Relaxed structures: Fd-3m YNi2(110) on Pm-3m BaZrO3(110)

2 cells of YNi2(110) on 3 of BaZrO3(110), with [001] along [1-11]; the film is strained by +2.3% and +2.3% in the plane and −1.6% along its normal. The learned potential PET-MAD placed the film on the substrate, for up to three pairs of terminations. DFT then relaxed up to 6 Å on each side of the interface, with the rest of the substrate held and the rest of the film rigid, and the same atoms of each slab alone.

The interface (21 Ba, 40 Ni, 63 O, 20 Y and 21 Zr atoms), relaxed in r2SCAN+rVV10:
165
Lattice="4.1947 5.9322 0 -8.3894 5.9322 0 0 0 46.08" pbc="T T F"
O -6.289 4.788 6.91
O -2.095 4.788 6.91
O 2.1 4.788 6.91
Ba 0.002 0.053 7.904
O 0.003 2.798 7.851
Ba -4.193 5.985 7.904
Ba 0.002 5.985 7.904
O -4.192 8.73 7.851
O 0.003 8.73 7.851
Zr -2.096 3.191 7.976
Zr 2.099 3.191 7.976
Zr -2.096 9.123 7.976
O -6.291 7.266 9.298
O -2.097 7.266 9.298
O 2.098 7.266 9.298
O -2.099 4.259 9.624
O 2.096 4.259 9.624
O -2.099 10.191 9.624
O -4.194 5.914 10.906
O 0.001 5.914 10.906
Zr -6.292 5.969 10.907
Zr -2.097 5.969 10.907
Zr 2.097 5.969 10.907
O -4.194 11.846 10.906
Ba -4.194 2.973 10.953
Ba 0.001 2.973 10.953
Ba -4.194 8.905 10.953
O -2.097 1.483 12.406
O -6.292 4.449 12.406
O -2.097 4.449 12.406
O 2.097 4.449 12.406
O -6.292 7.415 12.406
O -2.097 7.415 12.406
Ba 0 0 13.889
O -4.195 2.966 13.889
Zr -2.097 2.966 13.889
O 0 2.966 13.889
Zr 2.097 2.966 13.889
Ba -4.195 5.932 13.889
Ba 0 5.932 13.889
O -4.195 8.898 13.889
Zr -2.097 8.898 13.889
O -2.097 1.483 15.372
O -6.292 4.449 15.372
O -2.097 4.449 15.372
O 2.097 4.449 15.372
O -6.292 7.415 15.372
O -2.097 7.415 15.372
O 0 0 16.855
Ba -4.195 2.966 16.855
Ba 0 2.966 16.855
Zr -6.292 5.932 16.855
O -4.195 5.932 16.855
Zr -2.097 5.932 16.855
O 0 5.932 16.855
Zr 2.097 5.932 16.855
Ba -4.195 8.898 16.855
O -2.097 1.483 18.338
O -6.292 4.449 18.338
O -2.097 4.449 18.338
O 2.097 4.449 18.338
O -6.292 7.415 18.338
O -2.097 7.415 18.338
Ba 0 0 19.821
O -4.195 2.966 19.821
Zr -2.097 2.966 19.821
O 0 2.966 19.821
Zr 2.097 2.966 19.821
Ba -4.195 5.932 19.821
Ba 0 5.932 19.821
O -4.195 8.898 19.821
Zr -2.097 8.898 19.821
O -2.097 1.483 21.304
O -6.292 4.449 21.304
O -2.097 4.449 21.304
O 2.097 4.449 21.304
O -6.292 7.415 21.304
O -2.097 7.415 21.304
Ba -4.192 2.97 22.713
O -4.197 5.874 22.745
O 0.006 0.053 22.761
Ba 0.037 2.961 22.787
Zr -2.108 5.939 22.775
Zr 2.094 5.909 22.811
Zr -6.282 5.954 22.796
O -0.014 5.957 22.809
Ba -4.208 8.911 22.778
O 2.176 4.244 24.075
O -2.064 4.439 24.276
O -6.192 7.387 24.345
O -2.275 7.394 24.313
O -2.198 10.366 24.251
O 2.111 7.256 24.408
O -0.018 8.699 25.354
O -0.011 2.933 25.629
Ba -8.358 5.95 25.62
Zr -2.138 2.986 25.702
Ba -4.173 6.071 25.724
Zr -1.97 8.92 25.708
Zr 2.041 3.073 25.824
Ba -0.122 5.901 25.767
O -4.17 8.95 26.081
O 2.044 4.932 26.554
O -2.826 4.3 27.109
O -6.133 4.599 27.175
Ni -6.147 6.337 28.178
Ni -1.864 7.456 28.238
Y -3.732 9.402 28.307
Ni -1.845 3.289 28.393
Ni 2.202 4.707 28.354
Y -4.499 4.07 28.707
Y -0.197 0.964 29.297
Y 0.739 6.937 29.337
Ni -6.135 8.382 29.333
Ni -3.959 6.852 29.4
Ni 0.23 3.921 29.538
Ni -1.827 5.43 29.525
Ni 2.388 4.715 30.632
Ni -6.039 6.172 30.567
Ni -1.816 7.705 30.562
Ni -1.819 3.092 30.667
Y -4.337 8.519 31.577
Y -3.507 5.368 31.693
Ni -1.821 9.904 31.734
Y 0.872 2.49 31.835
Y -0.33 5.408 31.831
Ni 2.352 6.885 31.818
Ni 0.241 8.39 31.774
Ni -3.911 11.393 31.804
Ni -6.022 6.169 33.022
Ni -1.844 7.673 33.015
Ni -1.863 3.196 33.062
Ni 2.377 4.685 33.062
Y -0.277 0.96 34.231
Y -4.472 3.926 34.231
Ni 0.258 3.939 34.231
Ni -1.833 5.425 34.231
Ni -3.937 6.905 34.231
Y 0.796 6.925 34.231
Ni -6.028 8.391 34.231
Y -3.398 9.891 34.231
Ni -1.858 3.171 35.471
Ni 2.378 4.713 35.467
Ni -6.053 6.137 35.471
Ni -1.817 7.679 35.467
Y 0.793 2.467 36.603
Y -3.401 5.433 36.603
Y -0.268 5.416 36.604
Y -4.462 8.383 36.604
Ni 2.358 6.907 36.767
Ni 0.258 8.391 36.768
Ni -1.836 9.873 36.767
Ni -3.937 11.357 36.768
Ni -1.897 3.115 37.997
Ni 2.415 4.765 37.998
Ni -6.091 6.081 37.997
Ni -1.78 7.731 37.998
Ni 0.258 3.939 38.819
Ni -1.839 5.425 38.817
Ni -3.937 6.905 38.819
Ni -6.034 8.391 38.817
Y -0.149 1.133 39.201
Y -4.344 4.099 39.201
Y 0.672 6.744 39.203
Y -3.523 9.71 39.203

The strained slab of Fd-3m YNi2(110) alone (40 Ni and 20 Y atoms), relaxed in r2SCAN+rVV10:
60
Lattice="4.1947 5.9322 0 -8.3894 5.9322 0 0 0 24" pbc="T T F"
Ni -1.851 3.265 6.553
Ni 2.303 4.688 6.552
Ni -6.045 6.23 6.553
Ni -1.892 7.655 6.552
Y -0.225 1.114 7.264
Y -4.421 4.078 7.268
Y 0.678 6.84 7.265
Y -3.517 9.807 7.266
Ni 0.226 3.977 7.697
Ni -1.871 5.46 7.698
Ni -3.968 6.943 7.698
Ni -6.066 8.426 7.698
Ni -1.901 3.193 8.805
Ni 2.353 4.761 8.804
Ni -6.096 6.159 8.805
Ni -1.841 7.727 8.804
Y 0.74 2.478 10
Y -3.454 5.445 10.001
Y -0.287 5.474 10
Ni 2.323 6.943 9.964
Y -4.482 8.441 10
Ni 0.226 8.426 9.964
Ni -1.871 9.909 9.964
Ni -3.969 11.392 9.964
Ni -1.875 3.23 11.231
Ni 2.327 4.723 11.23
Ni -6.07 6.196 11.231
Ni -1.868 7.689 11.23
Y -0.31 0.994 12.446
Y -4.505 3.96 12.446
Ni 0.224 3.974 12.446
Ni -1.867 5.459 12.446
Ni -3.971 6.94 12.446
Y 0.763 6.96 12.446
Ni -6.061 8.425 12.446
Y -3.432 9.926 12.446
Ni -1.892 3.206 13.686
Ni 2.344 4.748 13.682
Ni -6.086 6.172 13.686
Ni -1.851 7.714 13.682
Y 0.76 2.502 14.818
Y -3.435 5.468 14.818
Y -0.301 5.451 14.819
Y -4.496 8.417 14.819
Ni 2.325 6.942 14.982
Ni 0.224 8.426 14.983
Ni -1.87 9.908 14.982
Ni -3.971 11.392 14.983
Ni -1.93 3.15 16.212
Ni 2.381 4.8 16.212
Ni -6.125 6.116 16.212
Ni -1.813 7.766 16.212
Ni 0.224 3.973 17.034
Ni -1.873 5.46 17.032
Ni -3.971 6.94 17.034
Ni -6.067 8.426 17.032
Y -0.183 1.168 17.416
Y -4.377 4.134 17.416
Y 0.638 6.779 17.418
Y -3.556 9.745 17.418

The interface (21 Ba, 40 Ni, 63 O, 20 Y and 21 Zr atoms), relaxed in r2SCAN+rVV10:
165
Lattice="4.1947 5.9322 0 -8.3894 5.9322 0 0 0 46.08" pbc="T T F"
O -6.289 4.788 6.607
O -2.095 4.788 6.607
O 2.1 4.788 6.607
O 0.003 2.798 7.548
O -4.192 8.73 7.548
O 0.003 8.73 7.548
Ba 0.002 0.053 7.601
Ba -4.193 5.985 7.601
Ba 0.002 5.985 7.601
Zr -2.096 3.191 7.673
Zr 2.099 3.191 7.673
Zr -2.096 9.123 7.673
O -6.291 7.266 8.995
O -2.097 7.266 8.995
O 2.098 7.266 8.995
O -2.099 4.259 9.321
O 2.096 4.259 9.321
O -2.099 10.191 9.321
O -4.194 5.914 10.603
O 0.001 5.914 10.603
Zr -6.292 5.969 10.604
Zr -2.097 5.969 10.604
Zr 2.097 5.969 10.604
O -4.194 11.846 10.603
Ba -4.194 2.973 10.65
Ba 0.001 2.973 10.65
Ba -4.194 8.905 10.65
O -2.097 1.483 12.103
O -6.292 4.449 12.103
O -2.097 4.449 12.103
O 2.097 4.449 12.103
O -6.292 7.415 12.103
O -2.097 7.415 12.103
Ba 0 0 13.586
O -4.195 2.966 13.586
Zr -2.097 2.966 13.586
O 0 2.966 13.586
Zr 2.097 2.966 13.586
Ba -4.195 5.932 13.586
Ba 0 5.932 13.586
O -4.195 8.898 13.586
Zr -2.097 8.898 13.586
O -2.097 1.483 15.069
O -6.292 4.449 15.069
O -2.097 4.449 15.069
O 2.097 4.449 15.069
O -6.292 7.415 15.069
O -2.097 7.415 15.069
O 0 0 16.552
Ba -4.195 2.966 16.552
Ba 0 2.966 16.552
Zr -6.292 5.932 16.552
O -4.195 5.932 16.552
Zr -2.097 5.932 16.552
O 0 5.932 16.552
Zr 2.097 5.932 16.552
Ba -4.195 8.898 16.552
O -2.097 1.483 18.035
O -6.292 4.449 18.035
O -2.097 4.449 18.035
O 2.097 4.449 18.035
O -6.292 7.415 18.035
O -2.097 7.415 18.035
Ba 0 0 19.518
O -4.195 2.966 19.518
Zr -2.097 2.966 19.518
O 0 2.966 19.518
Zr 2.097 2.966 19.518
Ba -4.195 5.932 19.518
Ba 0 5.932 19.518
O -4.195 8.898 19.518
Zr -2.097 8.898 19.518
O -2.097 1.483 21.001
O -6.292 4.449 21.001
O -2.097 4.449 21.001
O 2.097 4.449 21.001
O -6.292 7.415 21.001
O -2.097 7.415 21.001
Ba 0.03 2.93 22.433
O -0.001 5.963 22.414
O -0.017 0.015 22.5
Zr -6.279 5.929 22.507
O -4.176 5.934 22.518
Zr -2.081 5.938 22.495
Zr 2.069 5.877 22.465
Ba -4.192 8.89 22.51
Ba -0.064 8.91 22.469
O 1.975 4.243 23.743
O -2.103 10.339 23.914
O -1.954 4.46 24.045
O -1.997 7.407 23.99
O 2.022 7.392 24.015
O -6.306 7.367 24.063
O -4.203 8.898 25.346
Ba -4.031 11.741 25.279
Zr -2.125 2.891 25.37
Ba -4.315 6.048 25.443
Zr 2.134 3.116 25.535
O -4.142 3.282 25.542
Ba -0.082 5.925 25.46
Zr -2.107 8.832 25.565
O -0.041 2.725 25.779
O 2.153 5.013 26.141
O -6.203 4.483 26.905
O -2.466 1.969 27.183
Ni -1.93 7.293 27.631
Ni 2.406 4.541 27.881
Y -0.292 1.941 27.967
Y -4.24 3.663 27.997
Y -3.366 10.034 28.628
Ni -1.777 5.196 28.709
Ni -3.951 6.831 28.784
Ni -5.967 8.275 28.796
Y 0.907 6.679 28.851
Ni 0.363 4.019 29.091
Ni -1.769 7.596 29.918
Ni -1.786 3.129 30.037
Ni -5.976 6.106 29.962
Ni 2.493 4.562 30.14
Y -3.506 5.192 30.962
Y 0.816 2.222 31.117
Ni 0.279 8.264 31.118
Ni -1.804 9.746 31.114
Ni 2.407 6.771 31.217
Y -4.366 8.25 31.18
Ni -3.877 11.227 31.241
Y -0.331 5.27 31.338
Ni -5.968 6.019 32.425
Ni -1.805 7.528 32.395
Ni -1.838 3.041 32.456
Ni 2.395 4.553 32.481
Y -0.232 0.833 33.65
Y -4.427 3.799 33.65
Ni 0.302 3.813 33.651
Ni -1.788 5.298 33.651
Ni -3.892 6.779 33.651
Y 0.841 6.799 33.65
Ni -5.983 8.264 33.651
Y -3.354 9.765 33.65
Ni 2.414 4.575 34.839
Ni -1.781 7.541 34.839
Ni -1.803 3.061 34.894
Ni -5.998 6.027 34.894
Y 0.83 2.331 36.073
Y -3.365 5.297 36.073
Y -0.211 5.31 36.07
Y -4.405 8.276 36.07
Ni 2.404 6.795 36.159
Ni 0.315 8.271 36.161
Ni -1.791 9.761 36.159
Ni -3.879 11.237 36.161
Ni 2.433 4.601 37.24
Ni -1.762 7.567 37.24
Ni -1.843 3.002 37.423
Ni -6.038 5.968 37.423
Ni 0.31 3.815 38.325
Ni -1.792 5.303 38.323
Ni -3.885 6.781 38.325
Ni -5.987 8.27 38.323
Y -0.146 0.947 38.701
Y -4.341 3.913 38.701
Y 0.696 6.587 38.818
Y -3.498 9.553 38.818
Ni 2.405 4.556 39.485
Ni -1.79 7.522 39.485

The strained slab of Fd-3m YNi2(110) alone (40 Ni and 20 Y atoms), relaxed in r2SCAN+rVV10:
60
Lattice="4.1947 5.9322 0 -8.3894 5.9322 0 0 0 25.6" pbc="T T F"
Ni 2.395 4.494 6.929
Ni -1.801 7.46 6.93
Y 0.696 6.542 7.673
Y -3.497 9.51 7.676
Y -0.163 0.879 7.781
Y -4.357 3.843 7.784
Ni 0.316 3.775 8.135
Ni -1.787 5.262 8.135
Ni -3.879 6.741 8.136
Ni -5.982 8.228 8.135
Ni -1.831 2.969 9.04
Ni -6.027 5.935 9.04
Ni 2.436 4.556 9.18
Ni -1.759 7.522 9.18
Ni 2.407 6.756 10.286
Ni 0.325 8.228 10.287
Ni -1.788 9.722 10.287
Ni -3.87 11.194 10.287
Y 0.837 2.294 10.385
Y -3.357 5.261 10.386
Y -0.206 5.268 10.405
Y -4.402 8.234 10.406
Ni -1.795 3.023 11.566
Ni 2.429 4.547 11.585
Ni -5.99 5.989 11.566
Ni -1.765 7.513 11.586
Y -0.221 0.801 12.81
Y -4.416 3.767 12.81
Ni 0.314 3.781 12.81
Ni -1.777 5.266 12.81
Ni -3.881 6.747 12.81
Y 0.852 6.767 12.81
Ni -5.972 8.232 12.81
Y -3.343 9.733 12.81
Ni 2.425 4.543 13.998
Ni -1.77 7.51 13.998
Ni -1.792 3.029 14.054
Ni -5.987 5.995 14.054
Y 0.841 2.299 15.233
Y -3.354 5.265 15.233
Y -0.2 5.278 15.23
Y -4.394 8.244 15.23
Ni 2.415 6.763 15.319
Ni 0.326 8.239 15.32
Ni -1.779 9.729 15.319
Ni -3.868 11.205 15.32
Ni 2.444 4.569 16.399
Ni -1.751 7.536 16.399
Ni -1.832 2.97 16.583
Ni -6.027 5.936 16.583
Ni 0.321 3.783 17.485
Ni -1.781 5.272 17.483
Ni -3.874 6.75 17.485
Ni -5.976 8.238 17.483
Y -0.135 0.915 17.86
Y -4.33 3.881 17.86
Y 0.707 6.555 17.977
Y -3.487 9.521 17.977
Ni 2.416 4.524 18.645
Ni -1.779 7.491 18.645

The interface (21 Ba, 40 Ni, 63 O, 20 Y and 21 Zr atoms), relaxed in r2SCAN+rVV10:
165
Lattice="4.1947 5.9322 0 -8.3894 5.9322 0 0 0 46.08" pbc="T T F"
O -6.289 4.788 6.857
O -2.095 4.788 6.857
O 2.1 4.788 6.857
O 0.003 2.798 7.799
O -4.192 8.73 7.799
O 0.003 8.73 7.799
Ba 0.002 0.053 7.852
Zr -2.096 3.191 7.924
Zr 2.099 3.191 7.924
Ba -4.193 5.985 7.852
Ba 0.002 5.985 7.852
Zr -2.096 9.123 7.924
O -6.291 7.266 9.246
O -2.097 7.266 9.246
O 2.098 7.266 9.246
O -2.099 4.259 9.572
O 2.096 4.259 9.572
O -2.099 10.191 9.572
Ba -4.194 2.973 10.901
Ba 0.001 2.973 10.901
O -4.194 5.914 10.854
O 0.001 5.914 10.854
Zr -6.292 5.969 10.855
Zr -2.097 5.969 10.855
Zr 2.097 5.969 10.855
Ba -4.194 8.905 10.901
O -4.194 11.846 10.854
O -2.097 1.483 12.354
O -6.292 4.449 12.354
O -2.097 4.449 12.354
O 2.097 4.449 12.354
O -6.292 7.415 12.354
O -2.097 7.415 12.354
Ba 0 0 13.837
O -4.195 2.966 13.837
Zr -2.097 2.966 13.837
O 0 2.966 13.837
Zr 2.097 2.966 13.837
Ba -4.195 5.932 13.837
Ba 0 5.932 13.837
O -4.195 8.898 13.837
Zr -2.097 8.898 13.837
O -2.097 1.483 15.32
O -6.292 4.449 15.32
O -2.097 4.449 15.32
O 2.097 4.449 15.32
O -6.292 7.415 15.32
O -2.097 7.415 15.32
O 0 0 16.803
Ba -4.195 2.966 16.803
Ba 0 2.966 16.803
Zr -6.292 5.932 16.803
O -4.195 5.932 16.803
Zr -2.097 5.932 16.803
O 0 5.932 16.803
Zr 2.097 5.932 16.803
Ba -4.195 8.898 16.803
O -2.097 1.483 18.286
O -6.292 4.449 18.286
O -2.097 4.449 18.286
O 2.097 4.449 18.286
O -6.292 7.415 18.286
O -2.097 7.415 18.286
Ba 0 0 19.769
O -4.195 2.966 19.769
Zr -2.097 2.966 19.769
O 0 2.966 19.769
Zr 2.097 2.966 19.769
Ba -4.195 5.932 19.769
Ba 0 5.932 19.769
O -4.195 8.898 19.769
Zr -2.097 8.898 19.769
O -2.097 1.483 21.252
O -6.292 4.449 21.252
O -2.097 4.449 21.252
O 2.097 4.449 21.252
O -6.292 7.415 21.252
O -2.097 7.415 21.252
Ba -0.096 2.963 22.746
Zr -6.322 5.895 22.704
O -4.199 5.943 22.699
Zr -2.061 5.91 22.743
O 0.025 5.946 22.714
Zr 2.121 5.979 22.736
Ba -4.119 8.89 22.681
O -4.2 11.845 22.674
Ba -4.177 2.96 22.786
O -2.003 4.372 24.149
O -2.172 10.262 24.128
O 2.066 4.443 24.243
O -6.35 7.289 24.294
O 2.132 7.342 24.32
O -2.067 7.359 24.291
Ba -4.124 5.989 25.323
Zr 2.057 2.958 25.545
Ba 0.015 5.978 25.517
O 0.021 8.808 25.496
Zr -2.005 8.996 25.844
Ba -4.141 11.782 25.793
O -0.031 2.809 25.893
O -4.216 8.777 25.861
Zr -2.191 2.976 25.994
O -5.903 4.787 26.796
O -2.286 4.853 26.868
O 2.003 3.641 27.4
Y -4.66 8.586 28.318
Y 0.319 2.583 28.379
Y -4.242 5.169 28.374
Ni 1.862 7.179 28.384
Y -1.101 5.608 28.612
Ni -0.312 8.336 28.581
Ni -2.429 9.992 28.594
Ni 3.906 5.73 28.77
Ni -2.445 3.267 29.673
Ni 1.75 4.967 29.658
Ni -6.552 6.38 29.685
Ni -2.407 7.723 29.671
Ni 1.834 2.632 30.872
Ni -0.313 4.058 30.864
Ni -2.478 5.528 30.903
Ni -4.503 7.019 30.863
Y -0.808 1.159 30.967
Y -5.098 3.99 31.023
Y 0.274 7.018 30.955
Y -4.007 10.043 30.975
Ni -2.407 3.349 32.142
Ni 1.768 4.809 32.131
Ni -6.588 6.324 32.129
Ni -2.434 7.746 32.137
Y 0.22 2.614 33.384
Y -0.854 5.547 33.384
Y -3.975 5.58 33.384
Ni 3.876 5.56 33.385
Ni 1.785 7.046 33.385
Y -5.048 8.513 33.384
Ni -0.319 8.526 33.385
Ni -2.41 10.012 33.385
Ni -2.409 3.348 34.584
Ni 1.773 4.815 34.585
Ni -6.604 6.314 34.584
Ni -2.422 7.781 34.585
Y -0.83 1.13 35.847
Y -5.024 4.096 35.847
Y 0.199 7.032 35.847
Y -3.995 9.998 35.847
Ni 1.782 2.598 35.873
Ni -0.318 4.082 35.876
Ni -2.413 5.564 35.873
Ni -4.513 7.048 35.876
Ni -2.384 3.386 37
Ni 1.749 4.777 37.002
Ni -6.578 6.352 37
Ni -2.446 7.743 37.002
Ni 3.877 5.565 38.136
Ni 1.782 7.046 38.135
Ni -0.317 8.531 38.136
Ni -2.413 10.012 38.135
Y 0.123 2.473 38.629
Y -4.072 5.439 38.629
Y -0.752 5.687 38.632
Y -4.947 8.653 38.632
Ni -2.439 3.303 39.254
Ni 1.81 4.862 39.258
Ni -6.634 6.269 39.254
Ni -2.385 7.828 39.258

The strained slab of Fd-3m YNi2(110) alone (40 Ni and 20 Y atoms), relaxed in r2SCAN+rVV10:
60
Lattice="4.1947 5.9322 0 -8.3894 5.9322 0 0 0 24" pbc="T T F"
Y 0.139 2.359 6.589
Y -4.056 5.325 6.589
Y -0.674 5.659 6.591
Y -4.869 8.625 6.591
Ni 1.83 6.976 6.939
Ni -0.268 8.459 6.94
Ni -2.365 9.942 6.939
Ni -4.463 11.425 6.94
Ni -2.321 3.332 7.794
Ni 1.785 4.688 7.795
Ni -6.516 6.298 7.794
Ni -2.41 7.655 7.795
Ni -0.268 4.01 9.001
Ni -2.366 5.493 9.002
Ni -4.463 6.976 9.001
Ni -6.56 8.459 9.002
Y -0.801 1.029 9.177
Y -4.996 3.995 9.177
Y 0.268 6.991 9.178
Y -3.927 9.957 9.178
Ni -2.339 3.305 10.3
Ni 1.803 4.715 10.301
Ni -6.534 6.271 10.3
Ni -2.392 7.681 10.301
Y 0.268 2.545 11.553
Y -3.927 5.511 11.553
Y -0.805 5.478 11.553
Ni 1.834 6.977 11.553
Y -5 8.444 11.553
Ni -0.27 8.457 11.553
Ni -2.361 9.943 11.553
Ni -4.465 11.424 11.553
Ni -2.36 3.279 12.752
Ni 1.821 4.746 12.754
Ni -6.555 6.245 12.752
Ni -2.374 7.712 12.754
Y -0.781 1.061 14.015
Y -4.976 4.027 14.015
Ni -0.27 4.013 14.044
Ni -2.364 5.495 14.041
Ni -4.464 6.979 14.044
Y 0.248 6.963 14.015
Ni -6.559 8.461 14.041
Y -3.947 9.929 14.015
Ni -2.335 3.317 15.169
Ni 1.797 4.708 15.17
Ni -6.53 6.283 15.169
Ni -2.398 7.674 15.17
Ni 1.83 6.977 16.303
Ni -0.269 8.462 16.304
Ni -2.365 9.944 16.303
Ni -4.463 11.428 16.304
Y 0.171 2.404 16.797
Y -4.024 5.37 16.797
Y -0.704 5.618 16.8
Y -4.899 8.584 16.8
Ni -2.39 3.234 17.423
Ni 1.858 4.793 17.426
Ni -6.585 6.2 17.423
Ni -2.337 7.759 17.426
